Relaxed structures from a DFT study of interstitial H near the interface of amorphous SiO2 on amorphous InGaZnO4 (model 2)

They can include metastable forms and reference structures, such as a clean host or a free molecule. Learned potentials proposed many of the starting structures, and made any amorphous part.

A periodic cell (Ga20HIn20O150Si35Zn20, charge +1), relaxed in r2SCAN:
246
Lattice="11 0 0 0 11 0 0 0 26.7144" pbc="T T T"
O 3.515 9.031 0.15
In 10.998 9.044 0.091
O 7.002 1.53 0.217
Zn 9.039 1.168 0.272
In 8.5 5.957 0.27
O 7.295 4.061 0.503
Zn 10.701 3.534 0.653
O 6.685 6.93 0.731
O 6.8 9.546 0.84
O 9.73 10.525 1.009
Zn 5.927 0.27 1.096
Ga 2.546 10.516 1.123
Zn 2.642 7.547 1.248
O 9.665 7.757 1.258
O 3.945 6.228 1.683
O 4.229 0.028 1.807
O 9.519 2.414 1.813
Zn 2.336 2.539 1.759
O 1.422 9.169 1.813
O 1.006 4.063 2.032
O 1.619 0.835 2.171
O 9.108 5.318 2.189
In 8.441 9.248 2.288
Zn 10.561 0.721 2.481
Zn 10.67 6.615 2.467
In 7.876 3.443 2.604
In 5.691 6.65 2.614
O 3.552 3.334 2.94
O 1.479 6.842 2.942
In 2.819 5.234 3.2
O 6.581 1.978 3.331
O 7.453 7.634 3.439
Ga 4.559 10.247 3.483
O 8.932 10.826 3.546
O 6.734 5.06 3.649
Ga 1.631 8.592 3.659
O 3.532 8.738 3.692
O 6.376 10.189 3.714
In 0.034 3.612 3.819
Ga 8.463 5.967 3.921
Zn 4.8 2.389 4.027
Zn 1.908 0.833 4.305
O 0.147 1.637 4.252
O 9.121 4.07 4.442
O 4.419 6.249 4.415
O 3.858 0.617 4.498
Ga 7.343 0.678 4.455
O 10.036 6.769 4.464
O 0.912 10.014 4.624
O 1.526 4.644 5.071
Zn 6.886 8.68 5.117
Zn 10.065 0.088 5.172
Ga 5.699 5.133 5.35
Ga 3.709 7.709 5.464
O 1.787 7.771 5.545
O 4.537 3.637 5.588
O 8.627 1.359 5.655
O 5.03 9.012 5.937
Ga 2.74 3.616 6.138
O 6.655 6.73 6.094
O 8.315 9.571 6.084
O 6.177 0.958 6.211
In 0.226 6.338 6.161
O 2.333 1.798 6.264
O 7.013 4.221 6.415
In 4.303 0.069 6.519
In 9.03 3.254 6.455
Ga 1.08 9.48 6.473
O 10.976 10.969 6.936
O 3.993 6.658 7.024
O 9.53 5.314 7.119
Zn 7.863 0.394 7.301
Zn 6.146 2.677 7.28
Ga 7.718 5.794 7.324
O 2.693 9.87 7.251
Ga 0.875 1.484 7.421
O 10.892 3.033 7.438
O 10.858 8.313 7.437
Zn 5.578 7.75 7.481
Ga 9.035 8.836 7.577
O 2.789 4.115 7.895
O 8.028 2.271 8.141
O 1.062 6.092 8.19
O 8.176 7.404 8.349
Ga 2.969 5.958 8.36
O 4.417 0.623 8.576
Zn 0.063 4.474 8.748
O 8.362 10.125 8.776
Zn 3.333 2.505 8.862
O 5.387 3.061 9.004
O 5.412 8.752 9.03
O 1.666 1.422 9.083
O 7.176 5.24 9.064
Ga 0.651 7.816 9.231
In 3.53 9.716 9.171
O 2.567 7.747 9.535
Ga 8.588 2.696 9.826
O 4.155 5.751 9.807
Ga 8.701 6.167 9.811
Ga 5.641 4.643 9.919
O 0.489 9.574 10.023
Zn 9.814 10.569 10.024
O 9.954 1.503 10.152
O 9.475 4.38 10.158
O 10.313 7.065 10.226
In 7.014 8.94 10.3
In 5.256 1.341 10.434
Ga 0.686 1.982 10.51
O 3.663 2.635 10.84
O 1.024 3.819 10.788
O 7.338 2.149 11.104
Ga 3.686 7.081 11.124
O 3.479 10.599 11.051
O 7.867 7.116 11.173
O 6.078 10.62 11.304
O 8.713 9.735 11.518
Ga 2.72 3.92 11.644
O 5.889 4.736 11.748
In 1.555 10.115 11.731
O 5.293 7.867 11.847
Zn 10.559 4.67 11.914
O 0.899 1.103 12.092
O 2.964 5.687 12.225
In 9.644 7.943 12.243
O 2.696 8.267 12.268
In 7.61 0.39 12.444
Zn 6.91 3.387 12.673
In 4.384 9.643 12.749
O 10.768 6.3 12.844
In 6.674 6.412 12.765
Zn 1.452 7.051 13.166
O 0.293 9.062 13.288
O 2.568 3.421 13.415
O 6.156 1.835 13.477
O 8.07 4.74 13.521
O 10.331 3.468 13.599
O 8.977 0.735 13.841
O 8.15 7.581 13.824
O 2.433 10.491 13.786
In 0.936 2.099 13.885
O 5.603 10.468 14.178
In 3.448 5.079 14.251
O 5.262 6.223 14.4
Si 1.128 9.856 14.471
Si 9.164 4.103 14.566
Si 5.599 0.984 14.749
O 0.16 0.073 14.985
O 2.16 6.507 15.08
Si 9.518 10.989 15.134
O 4.141 1.516 15.238
O 8.954 9.502 15.324
O 8.285 3.033 15.418
Si 8.156 8.112 15.351
O 4.016 8.244 15.61
O 1.626 2.466 15.731
O 9.842 5.018 15.746
Si 5.286 7.239 15.699
O 1.422 8.92 15.747
O 6.592 8.143 15.801
O 6.591 1.145 16.036
Si 2.511 7.776 16.048
Si 3.152 2.407 16.131
O 3.87 3.978 16.135
O 9.187 0.794 16.487
Si 7.977 1.857 16.475
O 8.866 7.247 16.5
O 5.072 6.221 16.946
Si 9.383 5.84 17.068
Si 4.625 4.745 17.41
O 2.535 7.542 17.634
O 3.155 1.969 17.677
O 5.885 3.892 17.869
O 8.208 5.077 17.886
O 7.958 2.425 17.987
O 10.532 6.163 18.166
O 0.743 0.777 18.413
Si 7.381 3.834 18.488
O 3.585 4.835 18.62
Si 2.007 1.776 18.788
Si 2.559 7.928 19.203
O 1.359 3.177 19.276
O 9.86 9.78 19.274
O 2.979 9.458 19.499
Si 10.85 0.058 19.572
Si 10.834 6.549 19.715
O 1.111 7.53 19.783
O 2.879 1.093 19.977
O 3.63 7.039 20.008
O 7.363 3.856 20.105
Si 3.752 5.444 20.117
O 9.918 1.14 20.368
O 0.088 5.152 20.524
O 9.669 7.427 20.452
Si 2.546 10.622 20.55
Si 9.279 8.994 20.611
Si 1.224 3.993 20.665
O 5.212 5.195 20.691
O 0.948 10.523 20.654
O 2.621 4.743 21.022
O 7.685 9.055 20.978
Si 6.468 4.439 21.312
Si 9.39 0.592 21.806
O 0.959 2.894 21.823
O 7.766 0.552 21.91
O 9.802 9.976 21.858
O 3.178 10.532 22.011
O 7.313 5.549 22.133
Si 7.224 10.032 22.219
O 5.915 3.282 22.286
O 5.633 9.9 22.31
O 10.029 1.506 22.97
Si 4.401 10.642 23.034
Si 0.438 2.277 23.211
O 8.82 7.436 23.339
O 4.904 1.128 23.416
Si 8.242 5.941 23.361
O 9.507 4.969 23.465
Si 5.336 2.656 23.641
O 7.8 9.732 23.725
O 1.386 1.26 24.06
O 3.985 3.402 24.203
O 0.386 3.494 24.264
O 0.855 6.023 24.301
Si 8.853 8.694 24.384
O 3.918 9.932 24.395
Si 10.707 4.907 24.535
O 6.491 2.872 24.777
O 7.413 5.693 24.79
H 6.546 6.117 24.849
O 3.158 7.373 24.772
O 10.277 9.181 24.872
Si 2.009 6.394 25.385
O 5.547 8.226 25.436
Si 3.969 8.657 25.37
Si 1.227 1.292 25.689
Si 3.477 3.558 25.734
O 8.113 8.109 25.749
O 2.728 4.985 25.888
O 10.121 4.942 26.069
O 10.812 1.856 26.248
O 2.414 2.383 26.269
O 1.548 10.821 26.273
Si 6.403 2.983 26.401
Si 6.704 8.288 26.545
O 1.272 7.165 26.596
O 4.793 3.27 26.683

A periodic cell (Ga20HIn20O150Si35Zn20, charge -1), relaxed in r2SCAN:
246
Lattice="11 0 0 0 11 0 0 0 26.7144" pbc="T T T"
In 0.094 9.055 0.048
In 8.675 6.194 0.147
O 3.495 9.089 0.111
Zn 9.004 1.08 0.205
O 6.987 1.388 0.161
Zn 10.604 3.523 0.611
O 6.748 6.991 0.701
O 6.854 9.581 0.98
O 9.792 10.492 0.991
Ga 2.582 10.56 1.117
Zn 2.7 7.584 1.246
O 9.814 7.714 1.233
Zn 6.109 0.361 1.535
O 9.43 2.357 1.709
Zn 2.244 2.614 1.72
O 4 6.255 1.662
O 4.252 0.017 1.839
O 1.467 9.193 1.803
O 0.899 4.109 2.004
O 8.984 5.268 2.045
O 1.611 0.874 2.133
In 8.559 9.194 2.286
Zn 10.548 0.75 2.44
Zn 10.767 6.414 2.381
In 5.756 6.678 2.571
In 7.929 3.375 2.706
O 3.551 3.35 2.85
O 1.538 6.837 2.904
O 6.541 1.838 3.186
In 2.906 5.268 3.207
O 7.516 7.625 3.446
Ga 4.51 10.214 3.504
O 8.912 10.825 3.529
O 6.736 5.028 3.618
Ga 1.602 8.578 3.642
O 3.502 8.713 3.716
O 6.33 10.165 3.744
Ga 8.492 5.959 3.835
In 0.123 3.655 3.903
Zn 4.755 2.363 3.952
O 0.138 1.645 4.216
Zn 1.889 0.82 4.26
O 9.131 4.057 4.405
O 4.461 6.265 4.417
O 10.113 6.673 4.362
O 3.828 0.618 4.495
Ga 7.317 0.624 4.474
O 0.887 10.014 4.606
Zn 10.068 0.108 5.143
O 1.622 4.667 5.093
Zn 6.875 8.65 5.12
Ga 5.729 5.127 5.322
O 4.579 3.604 5.536
Ga 3.702 7.705 5.466
O 1.776 7.783 5.543
O 8.611 1.371 5.623
O 5.015 9.013 5.959
Ga 2.799 3.601 6.146
In 0.252 6.325 6.135
O 6.653 6.733 6.112
O 8.295 9.576 6.088
O 6.17 0.952 6.2
O 2.351 1.79 6.284
In 9.035 3.253 6.442
O 7.026 4.22 6.415
In 4.277 0.08 6.516
Ga 1.067 9.477 6.462
O 10.962 10.975 6.925
O 3.977 6.661 7.033
O 9.537 5.312 7.14
Zn 7.861 0.39 7.289
Zn 6.144 2.675 7.268
Ga 7.719 5.796 7.331
O 2.667 9.883 7.264
Ga 0.885 1.475 7.424
O 10.894 3.02 7.432
O 10.855 8.308 7.442
Zn 5.561 7.749 7.493
Ga 9.036 8.834 7.571
O 2.844 4.096 7.905
O 8.04 2.258 8.134
O 1.075 6.083 8.208
Ga 2.978 5.936 8.371
O 8.177 7.412 8.37
O 4.42 0.611 8.584
Zn 0.005 4.5 8.694
O 8.37 10.129 8.779
Zn 3.345 2.476 8.869
O 5.418 3.039 9.016
O 1.661 1.412 9.098
O 7.186 5.235 9.079
O 5.406 8.731 9.065
Ga 0.664 7.803 9.226
In 3.524 9.706 9.172
O 2.58 7.735 9.559
Ga 8.595 2.694 9.816
O 4.173 5.74 9.818
Ga 8.71 6.167 9.817
Ga 5.651 4.625 9.928
O 0.519 9.566 10.022
Zn 9.851 10.558 9.994
O 9.948 1.494 10.183
O 9.482 4.375 10.169
O 10.325 7.064 10.242
In 7.048 8.944 10.281
In 5.269 1.309 10.438
Ga 0.683 1.979 10.523
O 3.683 2.622 10.848
O 1.03 3.798 10.842
O 7.358 2.148 11.115
Ga 3.701 7.081 11.121
O 3.506 10.597 11.066
O 7.882 7.116 11.189
O 6.113 10.601 11.347
O 8.756 9.736 11.515
Ga 2.734 3.903 11.645
In 1.576 10.107 11.738
O 5.892 4.723 11.771
Zn 10.562 4.659 11.917
O 5.297 7.84 11.887
O 0.902 1.087 12.107
O 2.973 5.676 12.224
In 9.665 7.939 12.241
O 2.707 8.265 12.283
In 7.692 0.405 12.412
Zn 6.912 3.37 12.681
In 4.425 9.643 12.747
In 6.691 6.403 12.77
O 10.764 6.283 12.863
Zn 1.467 7.01 13.116
O 0.294 9.065 13.298
O 2.615 3.393 13.424
O 6.217 1.799 13.511
O 10.348 3.445 13.631
O 8.076 4.715 13.552
O 8.163 7.579 13.843
O 2.436 10.494 13.813
O 8.994 0.725 13.886
In 0.974 2.086 13.892
In 3.503 5.055 14.227
O 5.574 10.443 14.249
O 5.304 6.193 14.437
Si 1.136 9.839 14.482
Si 9.178 4.08 14.586
Si 5.631 0.964 14.778
O 0.176 0.044 15.039
O 2.17 6.459 15.018
Si 9.536 10.978 15.174
O 4.185 1.545 15.256
Si 8.162 8.107 15.366
O 8.958 9.497 15.372
O 8.307 3.024 15.469
O 4.019 8.193 15.639
O 1.653 2.454 15.748
Si 5.308 7.216 15.726
O 1.433 8.874 15.744
O 9.855 5.008 15.76
O 6.599 8.142 15.825
Si 2.503 7.705 16.004
O 6.613 1.129 16.081
Si 3.179 2.409 16.15
O 3.875 3.989 16.173
O 9.207 0.783 16.533
Si 7.995 1.847 16.52
O 8.864 7.233 16.517
O 5.124 6.209 16.988
Si 9.384 5.826 17.075
Si 4.658 4.734 17.437
O 2.486 7.357 17.571
O 3.191 1.95 17.694
O 5.912 3.856 17.872
O 8.214 5.066 17.9
O 7.982 2.416 18.039
O 10.533 6.143 18.172
O 0.745 0.804 18.38
Si 7.395 3.83 18.525
O 3.662 4.819 18.681
Si 2.032 1.76 18.795
Si 2.536 7.874 19.097
O 2.915 9.437 19.221
O 9.805 9.795 19.218
O 1.438 3.18 19.287
Si 10.831 0.052 19.504
Si 10.839 6.542 19.715
O 1.11 7.527 19.75
O 2.871 1.009 19.976
O 3.627 7.075 19.966
O 7.359 3.912 20.138
Si 3.809 5.492 20.153
O 9.944 1.158 20.315
O 9.681 7.441 20.437
Si 2.521 10.49 20.4
O 0.136 5.15 20.515
O 0.926 10.43 20.535
Si 9.275 9.008 20.585
Si 1.285 4.006 20.671
O 5.279 5.353 20.747
O 2.673 4.772 21.045
O 7.69 9.063 20.975
Si 6.465 4.471 21.372
O 7.762 0.576 21.826
Si 9.388 0.625 21.75
O 1.009 2.884 21.8
O 9.816 10.013 21.802
O 3.175 10.113 21.8
O 5.756 3.259 22.16
Si 7.251 10.057 22.217
O 7.327 5.414 22.34
O 5.671 9.889 22.35
O 4.481 1.113 22.944
O 10.014 1.559 22.902
Si 4.29 10.519 22.878
Si 0.445 2.284 23.181
Si 5.098 2.51 23.412
O 9.682 5.11 23.387
O 8.733 7.488 23.351
Si 8.295 5.938 23.518
O 7.896 9.847 23.702
O 1.343 1.216 24.017
O 3.866 3.333 24.105
O 0.436 3.499 24.226
O 1.04 6.01 24.247
O 3.833 9.942 24.303
Si 8.88 8.746 24.378
O 6.265 2.341 24.529
Si 10.834 4.954 24.494
O 3.315 7.362 24.789
O 10.353 9.142 24.818
O 7.673 5.737 24.985
Si 2.147 6.391 25.374
Si 4.014 8.727 25.356
O 5.615 8.493 25.458
Si 1.179 1.278 25.652
Si 3.455 3.498 25.666
H 7.355 4.595 25.708
O 8.165 8.31 25.8
O 2.835 4.971 25.886
O 10.283 4.997 26.034
Si 6.324 2.664 26.121
O 10.747 1.826 26.17
O 2.338 2.392 26.217
O 1.544 10.83 26.26
O 4.786 3.091 26.538
O 7.323 3.884 26.481
O 1.371 7.169 26.555
Si 6.737 8.4 26.591

A periodic cell (Ga20HIn20O150Si35Zn20, charge +1), relaxed in HSE06:
246
Lattice="11 0 0 0 11 0 0 0 26.7144" pbc="T T T"
O 6.933 1.463 0.115
In 0.008 9.023 0.092
O 3.51 9.043 0.13
Zn 9.018 1.123 0.222
In 8.504 5.927 0.224
O 7.256 4.008 0.516
Zn 10.669 3.503 0.637
O 6.694 6.876 0.72
O 6.84 9.475 0.813
Zn 5.874 0.138 0.938
O 9.732 10.501 0.986
Ga 2.532 10.523 1.119
Zn 2.671 7.557 1.243
O 9.686 7.743 1.249
O 9.459 2.369 1.743
O 3.973 6.246 1.71
O 4.23 0.01 1.789
Zn 2.304 2.563 1.766
O 1.431 9.167 1.81
O 0.951 4.054 2.031
O 9.097 5.304 2.143
O 1.621 0.84 2.163
In 8.469 9.227 2.264
Zn 10.705 6.579 2.424
Zn 10.543 0.734 2.459
In 7.897 3.434 2.609
In 5.728 6.639 2.61
O 1.506 6.843 2.938
O 3.511 3.35 2.966
In 2.859 5.266 3.222
O 6.596 2.015 3.369
O 7.473 7.633 3.427
Ga 4.563 10.268 3.478
O 8.932 10.803 3.525
O 6.76 5.069 3.652
Ga 1.648 8.596 3.656
O 3.539 8.76 3.706
O 6.37 10.191 3.728
In 0.084 3.626 3.863
Ga 8.489 5.964 3.879
Zn 4.797 2.405 4.024
O 0.14 1.644 4.22
Zn 1.903 0.834 4.306
Ga 7.35 0.672 4.43
O 9.149 4.059 4.407
O 4.448 6.269 4.419
O 10.067 6.733 4.431
O 3.864 0.624 4.508
O 0.921 10.013 4.621
O 1.549 4.667 5.076
Zn 6.896 8.686 5.112
Zn 10.071 0.085 5.157
Ga 5.728 5.146 5.347
Ga 3.723 7.723 5.466
O 1.797 7.786 5.539
O 8.623 1.345 5.637
O 4.553 3.668 5.579
O 5.043 9.014 5.95
Ga 2.765 3.637 6.14
In 0.243 6.372 6.142
O 6.658 6.723 6.111
O 8.33 9.564 6.086
O 6.178 0.959 6.231
O 2.322 1.834 6.245
In 9.015 3.24 6.415
O 7.037 4.221 6.411
In 4.327 0.06 6.524
Ga 1.099 9.5 6.473
O 0.002 10.989 6.919
O 3.975 6.685 7.032
O 9.547 5.315 7.083
Zn 7.866 0.387 7.29
Zn 6.162 2.682 7.287
Ga 7.737 5.791 7.322
O 2.711 9.882 7.257
Ga 0.88 1.512 7.41
O 10.869 3.036 7.385
O 10.874 8.334 7.435
Zn 5.572 7.745 7.49
Ga 9.048 8.836 7.577
O 2.812 4.136 7.89
O 8.046 2.273 8.134
O 1.054 6.104 8.171
O 8.207 7.394 8.332
Ga 2.961 5.973 8.367
O 4.412 0.627 8.582
Zn 10.948 4.529 8.635
O 8.371 10.118 8.774
Zn 3.325 2.533 8.884
O 5.399 3.076 9.009
O 5.427 8.761 9.037
O 1.648 1.478 9.078
O 7.172 5.265 9.06
Ga 0.648 7.827 9.235
In 3.548 9.711 9.173
O 2.558 7.749 9.537
Ga 8.597 2.699 9.819
O 4.155 5.767 9.811
Ga 8.688 6.191 9.819
Ga 5.642 4.662 9.919
O 0.484 9.578 10.04
Zn 9.812 10.576 10.031
O 9.479 4.394 10.128
O 9.957 1.511 10.166
O 10.301 7.085 10.224
In 7.014 8.969 10.304
In 5.274 1.36 10.411
Ga 0.684 1.994 10.529
O 3.698 2.65 10.856
O 1.037 3.797 10.879
O 3.465 10.568 11.048
O 7.35 2.159 11.101
Ga 3.675 7.074 11.141
O 7.853 7.143 11.175
O 6.08 10.648 11.284
O 8.699 9.742 11.521
Ga 2.733 3.901 11.688
O 5.923 4.758 11.742
In 1.55 10.11 11.738
Zn 10.573 4.677 11.918
O 5.274 7.872 11.864
O 0.909 1.099 12.104
O 2.981 5.674 12.246
In 9.63 7.955 12.245
O 2.681 8.258 12.271
In 7.601 0.403 12.436
Zn 6.91 3.396 12.678
In 4.364 9.64 12.741
O 10.754 6.319 12.829
In 6.664 6.429 12.768
Zn 1.434 7.064 13.191
O 0.291 9.058 13.294
O 6.174 1.831 13.478
O 2.597 3.424 13.459
O 10.33 3.456 13.61
O 8.065 4.724 13.564
O 8.14 7.578 13.828
O 2.426 10.48 13.784
O 8.933 0.66 13.87
In 0.947 2.112 13.885
O 5.57 10.473 14.156
In 3.446 5.102 14.271
O 5.261 6.234 14.408
Si 1.123 9.857 14.473
Si 9.167 4.077 14.586
Si 5.597 0.979 14.739
O 0.15 0.066 14.983
O 2.164 6.523 15.095
O 4.155 1.538 15.231
Si 9.515 10.94 15.153
O 8.313 2.992 15.438
Si 8.155 8.081 15.363
O 9.007 9.437 15.364
O 4.021 8.25 15.621
O 1.632 2.445 15.731
Si 5.289 7.247 15.706
O 9.857 4.982 15.766
O 6.591 8.156 15.8
O 1.428 8.929 15.751
O 6.59 1.113 16.025
Si 3.158 2.415 16.123
O 3.861 3.992 16.144
Si 2.517 7.791 16.059
O 9.172 0.737 16.505
Si 7.975 1.81 16.476
O 8.809 7.173 16.507
O 5.077 6.227 16.948
Si 9.393 5.801 17.086
Si 4.644 4.747 17.405
O 2.549 7.566 17.644
O 3.171 1.974 17.666
O 5.918 3.895 17.816
O 8.27 5.008 17.939
O 7.937 2.366 17.99
O 10.546 6.183 18.159
O 0.767 0.784 18.425
Si 7.386 3.784 18.483
O 3.64 4.83 18.642
Si 2.032 1.783 18.782
Si 2.578 7.94 19.213
O 1.392 3.183 19.274
O 9.906 9.783 19.279
O 3.003 9.463 19.523
Si 10.883 0.066 19.585
Si 10.857 6.557 19.707
O 1.131 7.538 19.783
O 2.918 1.103 19.958
O 3.648 7.045 20.01
O 7.312 3.784 20.095
Si 3.782 5.456 20.132
O 9.933 1.136 20.369
O 9.696 7.434 20.449
O 0.121 5.157 20.503
Si 9.311 9 20.607
Si 2.584 10.646 20.553
Si 1.252 4.001 20.659
O 5.236 5.229 20.73
O 0.986 10.555 20.672
O 2.646 4.75 21.023
O 7.718 9.063 20.971
Si 6.468 4.408 21.308
Si 9.418 0.59 21.808
O 0.984 2.903 21.815
O 7.799 0.543 21.938
O 9.832 9.977 21.854
O 3.236 10.598 22.005
O 7.383 5.45 22.127
Si 7.262 10.02 22.226
O 5.88 3.266 22.283
O 5.671 9.911 22.32
O 10.055 1.519 22.959
Si 4.443 10.65 23.046
Si 0.471 2.276 23.198
Si 8.325 5.876 23.331
O 8.834 7.386 23.335
O 9.638 4.957 23.358
O 4.979 1.113 23.499
Si 5.314 2.67 23.649
O 7.835 9.69 23.724
O 1.395 1.238 24.046
O 3.945 3.368 24.199
O 0.452 3.481 24.266
O 0.901 6.015 24.298
Si 8.865 8.633 24.382
O 3.915 9.925 24.375
Si 10.761 4.892 24.507
H 7.108 4.707 24.745
O 6.466 3.03 24.783
O 7.532 5.585 24.765
O 3.177 7.369 24.769
O 10.278 9.121 24.885
Si 2.039 6.392 25.386
O 5.551 8.267 25.434
Si 3.977 8.658 25.359
Si 1.208 1.281 25.671
Si 3.445 3.538 25.729
O 8.118 8.011 25.724
O 2.752 4.983 25.896
O 10.132 4.921 26.023
O 10.784 1.832 26.204
O 2.371 2.385 26.263
O 1.538 10.821 26.269
Si 6.352 2.945 26.428
Si 6.712 8.213 26.516
O 1.299 7.156 26.596
O 4.746 3.204 26.682

A periodic cell (Ga20HIn20O150Si35Zn20, charge -1), relaxed in HSE06:
246
Lattice="11 0 0 0 11 0 0 0 26.7144" pbc="T T T"
In 8.269 5.665 0.006
O 6.914 1.356 0.14
In 0.018 9.069 0.055
O 3.503 9.055 0.11
Zn 8.925 1.088 0.235
O 7.196 3.876 0.501
Zn 10.596 3.424 0.568
O 6.743 6.909 0.714
O 6.997 9.519 0.783
Zn 5.863 0.025 0.992
O 9.787 10.55 0.969
Ga 2.527 10.527 1.107
Zn 2.743 7.577 1.285
O 9.876 7.83 1.29
O 9.408 2.372 1.722
Zn 2.239 2.626 1.702
O 3.971 6.191 1.713
Zn 10.978 6.296 1.746
O 4.196 0.028 1.796
O 1.478 9.145 1.798
O 0.851 4.128 1.923
O 9.087 5.354 1.988
O 1.577 0.875 2.084
In 8.621 9.23 2.254
Zn 10.515 0.799 2.449
H 5.211 8.652 2.455
In 7.901 3.54 2.614
In 5.705 6.922 2.595
O 1.439 6.772 2.948
O 3.348 3.33 3.037
In 2.931 5.324 3.286
O 6.588 2.143 3.387
O 7.635 7.769 3.447
Ga 4.57 10.117 3.436
O 8.943 10.887 3.492
O 6.814 5.25 3.592
Ga 8.619 6.136 3.71
Ga 1.462 8.514 3.656
In 0.152 3.675 3.838
O 6.37 10.314 3.8
O 3.292 8.861 3.915
Zn 4.743 2.381 3.971
Zn 1.914 0.742 4.149
O 0.223 1.689 4.229
O 3.842 0.59 4.428
Ga 7.364 0.768 4.371
O 9.215 4.1 4.351
O 4.441 6.355 4.458
O 10.034 6.817 4.597
O 0.778 9.988 4.593
Zn 10.07 0.127 5.139
O 1.578 4.673 5.106
Zn 6.929 8.773 5.072
Ga 5.796 5.219 5.247
O 4.596 3.732 5.512
Ga 3.654 7.808 5.496
O 8.615 1.397 5.613
O 1.697 7.781 5.606
O 5.052 9.072 5.946
Ga 2.829 3.657 6.119
O 6.645 6.779 6.138
O 8.32 9.648 6.13
In 0.219 6.351 6.17
O 6.137 1.041 6.261
O 2.458 1.844 6.347
In 9.033 3.289 6.363
O 7.066 4.27 6.364
In 4.277 0.127 6.462
Ga 1.06 9.495 6.45
O 0.012 0.022 6.91
O 3.911 6.812 7.079
Zn 7.821 0.424 7.248
Zn 6.156 2.758 7.236
O 9.53 5.308 7.192
O 2.687 9.898 7.228
Ga 7.723 5.828 7.309
Ga 0.917 1.53 7.376
O 10.893 3.05 7.354
Zn 5.566 7.811 7.454
O 10.851 8.382 7.515
Ga 9.038 8.876 7.589
O 2.86 4.167 7.875
O 8.059 2.311 8.108
O 1.04 6.108 8.217
Ga 2.945 5.99 8.364
O 8.195 7.436 8.36
O 4.394 0.627 8.582
Zn 10.919 4.528 8.623
Zn 3.32 2.524 8.837
O 8.343 10.158 8.798
O 5.41 3.09 8.99
O 1.629 1.492 9.082
O 7.152 5.292 9.056
O 5.406 8.745 9.064
In 3.539 9.719 9.131
Ga 0.626 7.839 9.246
O 2.535 7.783 9.58
Ga 8.583 2.716 9.793
O 4.126 5.772 9.825
Ga 8.677 6.201 9.806
Ga 5.622 4.677 9.901
Zn 9.807 10.6 10.02
O 0.449 9.581 10.086
O 9.931 1.53 10.205
O 9.457 4.402 10.152
O 10.293 7.078 10.255
In 7.038 8.989 10.256
In 5.274 1.36 10.368
Ga 0.669 2.002 10.525
O 3.701 2.659 10.831
O 1.027 3.799 10.899
O 3.457 10.559 11.035
O 7.337 2.164 11.086
Ga 3.65 7.096 11.134
O 7.843 7.156 11.172
O 6.076 10.651 11.285
O 8.698 9.75 11.527
Ga 2.737 3.907 11.662
O 5.906 4.762 11.736
In 1.554 10.111 11.742
Zn 10.554 4.69 11.906
O 5.251 7.859 11.885
O 0.904 1.1 12.1
O 2.958 5.682 12.242
In 9.626 7.957 12.232
O 2.675 8.269 12.305
In 7.62 0.419 12.402
Zn 6.896 3.396 12.655
In 6.651 6.437 12.749
In 4.384 9.653 12.707
O 10.733 6.314 12.853
Zn 1.42 7.056 13.174
O 0.276 9.059 13.306
O 2.623 3.414 13.441
O 6.192 1.824 13.481
O 10.328 3.438 13.609
O 8.056 4.705 13.566
O 8.13 7.568 13.828
O 2.405 10.505 13.795
O 8.911 0.638 13.886
In 0.965 2.112 13.867
In 3.454 5.098 14.247
O 5.545 10.468 14.171
O 5.269 6.216 14.418
Si 1.113 9.856 14.477
Si 9.163 4.057 14.578
Si 5.599 0.976 14.733
O 0.136 0.053 15.007
O 2.157 6.503 15.073
O 4.159 1.554 15.213
Si 9.504 10.923 15.163
O 8.317 2.976 15.448
Si 8.148 8.064 15.362
O 9.004 9.416 15.384
O 4.016 8.228 15.629
O 1.635 2.456 15.719
Si 5.288 7.233 15.71
O 1.433 8.916 15.749
O 9.856 4.965 15.757
O 6.585 8.149 15.807
O 6.577 1.11 16.033
Si 2.508 7.763 16.04
Si 3.161 2.42 16.111
O 3.858 3.996 16.145
O 9.154 0.715 16.517
Si 7.966 1.799 16.485
O 8.793 7.146 16.505
O 5.085 6.22 16.96
Si 9.396 5.778 17.078
Si 4.655 4.735 17.407
O 3.178 1.95 17.645
O 2.526 7.481 17.616
O 5.937 3.883 17.787
O 8.287 4.986 17.947
O 7.936 2.352 18.001
O 10.565 6.16 18.13
O 0.77 0.767 18.389
Si 7.388 3.772 18.497
O 3.673 4.793 18.659
Si 2.04 1.752 18.762
Si 2.579 7.885 19.176
O 9.902 9.754 19.224
O 1.417 3.157 19.256
O 2.993 9.423 19.419
Si 10.878 0.034 19.539
Si 10.862 6.52 19.687
O 1.144 7.489 19.775
O 2.923 1.049 19.927
O 3.662 7.019 19.984
O 7.295 3.784 20.099
Si 3.801 5.43 20.148
O 9.936 1.111 20.318
O 9.703 7.409 20.399
O 0.117 5.114 20.468
Si 2.584 10.578 20.487
Si 1.257 3.969 20.645
Si 9.315 8.972 20.564
O 0.987 10.5 20.605
O 5.24 5.216 20.772
O 7.726 9.03 20.921
O 2.639 4.737 21.015
Si 6.481 4.393 21.358
Si 9.404 0.569 21.759
O 0.986 2.855 21.779
O 9.845 9.963 21.791
O 7.786 0.502 21.865
O 3.244 10.439 21.92
O 7.401 5.413 22.162
Si 7.28 9.97 22.199
O 5.871 3.204 22.256
O 5.693 9.812 22.299
O 10.032 1.51 22.902
Si 4.432 10.539 22.986
Si 0.452 2.25 23.172
O 8.829 7.362 23.293
O 4.905 1.03 23.358
O 9.656 4.974 23.364
Si 8.279 5.837 23.448
Si 5.309 2.563 23.609
O 7.904 9.689 23.673
O 1.356 1.187 24.007
O 3.94 3.269 24.162
O 0.466 3.461 24.221
O 0.954 5.979 24.33
Si 8.916 8.598 24.34
O 3.887 9.819 24.306
Si 10.777 4.878 24.497
O 6.444 2.753 24.751
O 7.523 5.565 24.81
O 10.351 9.086 24.811
O 3.223 7.294 24.865
Si 4.017 8.622 25.375
Si 2.081 6.3 25.45
O 5.606 8.337 25.47
Si 1.165 1.231 25.636
Si 3.452 3.437 25.692
O 8.194 8.066 25.711
O 2.789 4.883 25.892
O 10.177 4.889 26.019
O 10.735 1.778 26.14
O 2.334 2.325 26.224
O 1.521 10.778 26.236
Si 6.33 2.811 26.375
Si 6.81 8.243 26.519
O 4.727 3.076 26.652
O 1.325 6.991 26.701
